Relaxed point defects in AgZnGaTe3 (C2221)

Each is one defect in a periodic cell, named by the atoms that it adds and removes. Nearby atoms may have rearranged, and its site needn't be the most stable one. Unless it was free, the lattice is the bulk crystal's, which may come from another functional.

One interstitial H atom (Ag8Ga8HTe24Zn8, charge +1), loosely relaxed in r2SCAN+rVV10:
49
Lattice="9.0847 -3.1416 -6.1851 9.0847 -3.1416 6.1851 -9.0847 -9.4249 0" pbc="T T T"
Te 3.116 -11.035 -4.781
Te 9.08 -4.631 -4.646
Te 6.013 -7.87 -4.54
H 0.971 -8.226 -3.615
Zn 4.498 -12.555 -3.086
Ga 7.584 -9.413 -3.094
Zn 4.496 -6.241 -3.127
Ag 10.681 -6.245 -3.095
Ga 7.568 -3.146 -3.107
Ag 1.865 -9.735 -2.788
Te 6.037 -10.953 -1.622
Te 9.066 -7.862 -1.572
Te -3.114 -7.793 -1.647
Te 0.014 -4.722 -1.553
Te 5.993 -4.657 -1.649
Te -0.087 -11.063 -1.499
Te 12.15 -4.63 -1.459
Te 3.09 -1.5 -1.455
Te 3.097 -7.743 -1.45
Ga 10.691 -9.284 -0.099
Ga 1.484 -12.557 0.014
Ag 7.515 -12.649 -0.006
Ga -7.589 -9.422 -0.005
Ag -1.63 -9.364 0.033
Zn 4.604 -9.42 -0.015
Ag 7.488 -6.251 0.004
Zn -4.464 -6.225 0.003
Ga 1.48 -6.246 0.016
Zn 13.701 -6.226 -0.03
Ag -1.596 -3.116 0.004
Zn 4.611 -3.109 -0.009
Te 3.062 -11.002 1.429
Te 8.946 -10.726 1.4
Te 3.064 -4.705 1.426
Te -0.005 -7.767 1.542
Te 12.181 -7.823 1.451
Te -3.084 -11.022 1.648
Te 5.967 -7.844 1.62
Te 9.069 -4.637 1.55
Te 5.992 -14.159 1.655
Zn 4.449 -12.538 3.063
Ag 1.592 -9.387 3.083
Zn 4.459 -6.215 3.073
Ag 10.68 -6.226 3.095
Ga 7.575 -3.129 3.096
Ga 7.477 -9.293 3.186
Te 5.997 -4.651 4.542
Te 0.032 -11.052 4.608
Te 3.092 -7.783 4.709

One interstitial H atom (Ag8Ga8HTe24Zn8, charge -1), loosely relaxed in r2SCAN+rVV10:
49
Lattice="9.0847 -3.1416 -6.1851 9.0847 -3.1416 6.1851 -9.0847 -9.4249 0" pbc="T T T"
Te 3.105 -11.023 -4.72
Te 9.101 -4.615 -4.609
Te 5.967 -7.844 -4.533
Zn 4.414 -6.121 -3.167
Ga 7.594 -9.315 -3.087
Ag 10.749 -6.228 -3.085
Zn 4.51 -12.532 -3.043
Ag 1.681 -9.442 -2.995
Ga 7.598 -3.118 -3.043
Te 6.036 -10.903 -1.626
Te -3.052 -7.792 -1.604
Te 9.059 -7.776 -1.558
Te 6.012 -4.65 -1.616
Te 0.023 -11.041 -1.496
H 9.049 -11.002 -1.533
Te 0.03 -4.703 -1.519
Te 3.137 -7.732 -1.436
Te 12.227 -4.665 -1.4
Te 3.085 -1.508 -1.438
Ga 9.937 -10.051 -0.628
Ga 1.537 -12.573 0.017
Ga -7.574 -9.395 0.015
Zn 4.635 -9.37 0.001
Zn -4.459 -6.254 0.023
Ga 1.52 -6.247 0.011
Ag -1.591 -3.11 0.037
Zn 4.639 -3.084 0.021
Ag 7.472 -12.544 0.094
Ag -1.536 -9.365 0.062
Ag 7.521 -6.178 0.091
Zn 13.606 -6.372 0.178
Te 12.015 -8.055 1.293
Te 3.149 -11.046 1.426
Te 3.118 -4.717 1.455
Te 0.053 -7.735 1.594
Te 9.164 -4.625 1.635
Te 6.001 -14.197 1.681
Te -3.043 -10.996 1.674
Te 9.085 -10.954 1.698
Te 6.044 -7.863 1.66
Zn 4.524 -12.555 3.126
Ag 1.695 -9.46 3.078
Ga 7.606 -9.375 3.148
Ag 10.84 -6.376 3.062
Zn 4.536 -6.23 3.108
Ga 7.616 -3.114 3.142
Te 6.014 -4.614 4.583
Te 0.024 -11.002 4.668
Te 3.179 -7.809 4.696

One interstitial H atom (Ag8Ga8HTe24Zn8, atomic moments summing to 0.6 μB), loosely relaxed in r2SCAN+rVV10:
49
Lattice="9.0847 -3.1416 -6.1851 9.0847 -3.1416 6.1851 -9.0847 -9.4249 0" pbc="T T T"
Te 3.038 -11.019 -4.734
Te 9.081 -4.603 -4.644
Te 5.989 -7.882 -4.517
H 0.964 -8.149 -3.786
Zn 4.481 -12.527 -3.088
Ga 7.594 -9.403 -3.085
Zn 4.481 -6.233 -3.116
Ag 10.687 -6.239 -3.12
Ga 7.557 -3.128 -3.107
Ag 1.749 -9.679 -2.796
Te 6.027 -10.942 -1.629
Te 9.091 -7.86 -1.594
Te 5.993 -4.65 -1.648
Te -0.122 -11.064 -1.461
Te -3.201 -7.838 -1.504
Te 3.067 -7.736 -1.454
Te 0.017 -4.69 -1.464
Te 12.149 -4.63 -1.462
Te 3.06 -1.516 -1.481
Ga 10.742 -9.371 -0.186
Ga 1.482 -12.559 0.016
Ag 7.522 -12.645 -0.009
Ga -7.588 -9.416 -0.024
Zn 4.595 -9.392 -0.017
Ag 7.498 -6.262 -0.002
Ga 1.501 -6.205 0.038
Zn 13.705 -6.22 -0.014
Zn 4.607 -3.087 -0.023
Ag -1.627 -9.361 0.104
Zn -4.523 -6.232 0.051
Ag -1.623 -3.104 0.058
Te 8.922 -10.646 1.252
Te 3.071 -11.015 1.421
Te 12.184 -7.854 1.409
Te 3.112 -4.703 1.45
Te 6.041 -7.911 1.605
Te 0.022 -7.751 1.561
Te 9.076 -4.65 1.553
Te 5.985 -14.127 1.662
Te -3.101 -11.03 1.672
Zn 4.573 -6.252 3.005
Zn 4.452 -12.508 3.114
Ag 1.618 -9.4 3.081
Ag 10.663 -6.299 3.079
Ga 7.582 -3.139 3.103
Ga 7.517 -9.427 3.271
Te 0.031 -11.042 4.595
Te 3.206 -7.801 4.614
Te 6.01 -4.65 4.555
